Relaxed structures: R-3m Ti5Al2C3(0001) on Fd-3m LuIr2(111)

3 cells of Ti5Al2C3(0001) on 1 of LuIr2(111), with [1-100] along [10-1]; the film is strained by −0.9% and −0.9% in the plane and +0.6% along its normal. The learned potential PET-MAD placed the film on the substrate, for up to three pairs of terminations. DFT then relaxed up to 6 Å on each side of the interface, with the rest of the substrate held and the rest of the film rigid, and the same atoms of each slab alone.

The interface (6 Al, 9 C, 12 Ir, 6 Lu and 15 Ti atoms), relaxed in r2SCAN+rVV10:
48
Lattice="5.2542 0 0 -2.6271 4.5503 0 0 0 40.32" pbc="T T F"
Lu 2.626 1.516 6.623
Ir 2.627 4.546 6.949
Lu 0.004 3.032 7.711
Ir 1.3 0.749 9.174
Ir 3.959 0.743 9.173
Ir 2.638 3.048 9.167
Lu 0.001 3.032 10.854
Ir 2.628 1.517 11.298
Lu 0 0 11.852
Ir 2.624 0.015 13.47
Ir 1.328 2.262 13.478
Ir 3.926 2.272 13.466
Lu 5.244 0.003 15.038
Ir -0.005 3.036 15.571
Lu 2.62 1.515 16.277
Ir 0.085 1.493 17.673
Ir -1.391 3.723 17.67
Ir 1.282 3.879 17.678
Ti 2.633 1.535 19.737
Ti 0.004 3.048 19.841
Ti 0.004 0.016 19.886
C 1.771 0.04 20.932
C 4.352 1.532 20.935
C 1.768 3.022 20.935
Ti 3.502 0.018 22.221
Ti 0.885 1.535 22.22
Ti -1.747 3.042 22.221
C 0.004 0.015 23.519
C 2.632 1.532 23.518
C 0.004 3.048 23.515
Ti 1.754 0.012 24.604
Ti -0.874 1.529 24.604
Ti 1.754 3.046 24.604
Al 3.507 0.012 26.894
Al 0.88 1.529 26.894
Al -1.747 3.046 26.894
Ti 1.758 0.009 29.149
Ti -0.87 1.525 29.149
Ti 1.757 3.042 29.149
C 0.006 0.008 30.3
C 2.633 1.524 30.3
C 0.006 3.041 30.3
Ti 3.509 0.008 31.466
Ti 0.882 1.525 31.466
Ti -1.745 3.042 31.466
Al 1.765 0.008 33.706
Al -0.862 1.525 33.706
Al 1.765 3.041 33.706

The strained slab of R-3m Ti5Al2C3(0001) alone (6 Al, 9 C and 15 Ti atoms), relaxed in r2SCAN+rVV10:
30
Lattice="5.2542 0 0 -2.6271 4.5503 0 0 0 26.88" pbc="T T F"
Ti 0.01 0.008 6.534
Ti 2.637 1.525 6.534
Ti 0.01 3.042 6.534
C 1.76 0.005 7.577
C -0.867 1.522 7.577
C 1.76 3.039 7.577
Ti 3.511 0.006 8.903
Ti 0.884 1.522 8.903
Ti -1.743 3.039 8.903
C 0.009 0.006 10.188
C 2.636 1.523 10.188
C 0.009 3.04 10.188
Ti 1.759 0.003 11.271
Ti -0.869 1.52 11.271
Ti 1.759 3.037 11.271
Al 3.512 0.003 13.562
Al 0.885 1.52 13.562
Al -1.742 3.037 13.562
Ti 1.763 0 15.817
Ti -0.865 1.516 15.817
Ti 1.762 3.033 15.817
C 2.638 1.516 16.968
C 0.011 3.032 16.968
C -2.616 4.549 16.968
Ti 0.887 1.516 18.134
Ti -1.74 3.033 18.134
Ti 0.887 4.55 18.134
Al -0.857 1.516 20.374
Al 1.77 3.033 20.374
Al -0.857 4.549 20.374

The interface (6 Al, 9 C, 12 Ir, 6 Lu and 15 Ti atoms), relaxed in r2SCAN+rVV10:
48
Lattice="5.2542 0 0 -2.6271 4.5503 0 0 0 40.32" pbc="T T F"
Lu 2.626 1.516 6.732
Ir 2.627 4.546 7.059
Lu 0.004 3.032 7.821
Ir 1.3 0.749 9.284
Ir 3.959 0.743 9.282
Ir 2.638 3.048 9.277
Lu 0.001 3.032 10.964
Ir 2.628 1.517 11.408
Lu 0 0 11.962
Ir 1.313 2.253 13.581
Ir 3.918 2.288 13.576
Ir 0 4.549 13.556
Lu 2.613 4.545 15.17
Ir 0.003 3.029 15.691
Lu 2.62 1.51 16.266
Ir 0.295 1.502 17.815
Ir -1.488 3.527 17.807
Ir 1.153 4.061 17.829
Al 2.611 1.518 19.268
Al -0.021 3.022 19.797
Al 2.623 4.539 19.842
Ti 3.486 0.003 21.988
Ti 0.876 1.5 21.99
Ti 3.478 3.011 21.99
C 4.373 1.503 23.145
C 1.733 3.028 23.144
C -0.894 4.529 23.144
Ti 2.613 1.504 24.291
Ti -0.014 3.021 24.293
Ti 2.614 4.537 24.299
Al 0.864 1.507 26.571
Al 3.491 3.024 26.571
Al 0.864 4.541 26.571
Ti 2.612 1.507 28.862
Ti -0.015 3.024 28.862
Ti 2.612 4.541 28.862
C 4.365 1.507 29.948
C 1.738 3.024 29.948
C -0.889 4.541 29.948
Ti 0.861 1.507 31.236
Ti 3.488 3.024 31.236
Ti 0.861 4.54 31.236
C 2.612 1.506 32.556
C -0.015 3.023 32.556
C 2.612 4.54 32.556
Ti 4.363 1.506 33.627
Ti 1.736 3.022 33.627
Ti -0.892 4.539 33.627

The strained slab of R-3m Ti5Al2C3(0001) alone (6 Al, 9 C and 15 Ti atoms), relaxed in r2SCAN+rVV10:
30
Lattice="5.2542 0 0 -2.6271 4.5503 0 0 0 26.88" pbc="T T F"
Al 2.618 1.496 6.506
Al -0.009 3.012 6.506
Al 2.618 4.529 6.505
Ti 0.864 1.493 8.737
Ti 3.491 3.009 8.737
Ti 0.864 4.526 8.737
C 4.366 1.491 9.903
C 1.739 3.008 9.903
C -0.888 4.525 9.903
Ti 2.616 1.494 11.046
Ti -0.011 3.01 11.046
Ti 2.616 4.527 11.046
Al 0.864 1.494 13.32
Al 3.491 3.011 13.32
Al 0.864 4.528 13.32
Ti 2.613 1.494 15.61
Ti -0.015 3.011 15.61
Ti 2.613 4.527 15.61
C 4.366 1.494 16.696
C 1.738 3.01 16.696
C -0.889 4.527 16.696
Ti 0.862 1.494 17.984
Ti 3.489 3.01 17.984
Ti 0.861 4.527 17.984
C 2.613 1.493 19.304
C -0.015 3.009 19.304
C 2.613 4.526 19.304
Ti 4.363 1.492 20.375
Ti 1.736 3.009 20.375
Ti -0.891 4.526 20.375

The interface (6 Al, 9 C, 12 Ir, 6 Lu and 15 Ti atoms), relaxed in r2SCAN+rVV10:
48
Lattice="5.2542 0 0 -2.6271 4.5503 0 0 0 40.32" pbc="T T F"
Lu 2.626 1.516 6.717
Ir 2.627 4.546 7.043
Lu 0.004 3.032 7.805
Ir 1.3 0.749 9.268
Ir 3.959 0.743 9.267
Ir 2.638 3.048 9.261
Lu 0.001 3.032 10.948
Ir 2.628 1.517 11.392
Lu 0 0 11.946
Ir 3.935 2.278 13.543
Ir 2.604 0.016 13.562
Ir 1.326 2.284 13.561
Lu 5.245 0.013 15.159
Ir 0.001 3.031 15.671
Lu 2.623 1.523 16.253
Ir -0.315 1.513 17.81
Ir 1.463 3.541 17.798
Ir -1.182 4.06 17.786
Al 2.608 1.519 19.253
Al -0.001 0.002 19.829
Al -0.012 3.049 19.786
Ti 1.746 0.019 21.993
Ti 4.357 1.52 21.991
Ti 1.751 3.032 21.992
C 0.857 1.522 23.078
C 3.496 3.044 23.078
C 0.869 4.549 23.078
Ti 5.244 0.005 24.371
Ti 2.617 1.522 24.37
Ti -0.01 3.039 24.369
C 1.742 0.005 25.662
C 4.369 1.522 25.662
C 1.742 3.039 25.662
Ti 3.492 0.006 26.754
Ti 0.865 1.522 26.754
Ti 3.492 3.039 26.754
Al 5.246 0.006 29.044
Al 2.619 1.522 29.044
Al -0.008 3.039 29.044
Ti 3.495 0.001 31.308
Ti 0.867 1.518 31.308
Ti 3.494 3.035 31.308
C 1.743 0 32.459
C 4.37 1.517 32.459
C 1.743 3.033 32.459
Ti 5.245 0 33.621
Ti 2.618 1.516 33.621
Ti -0.009 3.033 33.621

The strained slab of R-3m Ti5Al2C3(0001) alone (6 Al, 9 C and 15 Ti atoms), relaxed in r2SCAN+rVV10:
30
Lattice="5.2542 0 0 -2.6271 4.5503 0 0 0 28" pbc="T T F"
Al 2.623 1.509 7.058
Al -0.004 3.026 7.059
Al 2.624 4.543 7.059
Ti 4.376 1.512 9.311
Ti 1.749 3.029 9.311
Ti -0.878 4.546 9.311
C 0.872 1.51 10.406
C 3.499 3.026 10.406
C 0.872 4.543 10.406
Ti 2.624 1.51 11.692
Ti -0.003 3.026 11.692
Ti 2.624 4.543 11.692
C 4.375 1.51 12.987
C 1.748 3.027 12.987
C -0.879 4.544 12.987
Ti 0.872 1.51 14.079
Ti 3.499 3.027 14.079
Ti 0.872 4.544 14.079
Al 2.625 1.51 16.369
Al -0.002 3.027 16.369
Al 2.625 4.544 16.369
Ti 0.874 1.506 18.633
Ti 3.501 3.023 18.633
Ti 0.874 4.54 18.633
C 4.376 1.505 19.784
C 1.749 3.021 19.784
C -0.878 4.538 19.784
Ti 2.625 1.504 20.946
Ti -0.003 3.021 20.946
Ti 2.625 4.538 20.946
